Relaxed crystal structures

KCoMn2O6 (Cm), relaxed in r2SCAN+U:
{"group": "Cm", "cell": {"a": 4.907, "b": 8.505, "c": 6.594, "beta": 103.6}, "sites": [["K", "2a", 0.1667, 0, 0.5], ["Co", "2a", 0.0072, 0, -0.0027], ["Mn", "4b", 0.0091, 0.3332, 0.001], ["O", "2a", 0.3902, 0, 0.1525], ["O", "4b", 0.39, 0.3333, 0.1528], ["O", "2a", 0.6222, 0, 0.8463], ["O", "4b", 0.6286, 0.3319, 0.8468]]}

CoAu2CrO4 (P-3m1), relaxed in r2SCAN+U:
{"group": "P-3m1", "cell": {"a": 2.945, "c": 12.224}, "sites": [["Cr", "1a", 0, 0, 0], ["Co", "1b", 0, 0, 0.5], ["Au", "2d", "1/3", "2/3", 0.2543], ["O", "2d", "1/3", "2/3", 0.0833], ["O", "2d", "1/3", "2/3", 0.4238]]}

Cu2CoCrO4 (P-3m1), relaxed in r2SCAN+U:
{"group": "P-3m1", "cell": {"a": 2.899, "c": 11.349}, "sites": [["Cr", "1a", 0, 0, 0], ["Co", "1b", 0, 0, 0.5], ["Cu", "2d", "1/3", "2/3", 0.2547], ["O", "2d", "1/3", "2/3", 0.0922], ["O", "2d", "1/3", "2/3", 0.4159]]}

Ag2CoCrO4 (P-3m1), relaxed in r2SCAN:
{"group": "P-3m1", "cell": {"a": 2.91, "c": 12.376}, "sites": [["Cr", "1a", 0, 0, 0], ["Co", "1b", 0, 0, 0.5], ["Ag", "2d", "1/3", "2/3", 0.2542], ["O", "2d", "1/3", "2/3", 0.0836], ["O", "2d", "1/3", "2/3", 0.4243]]}
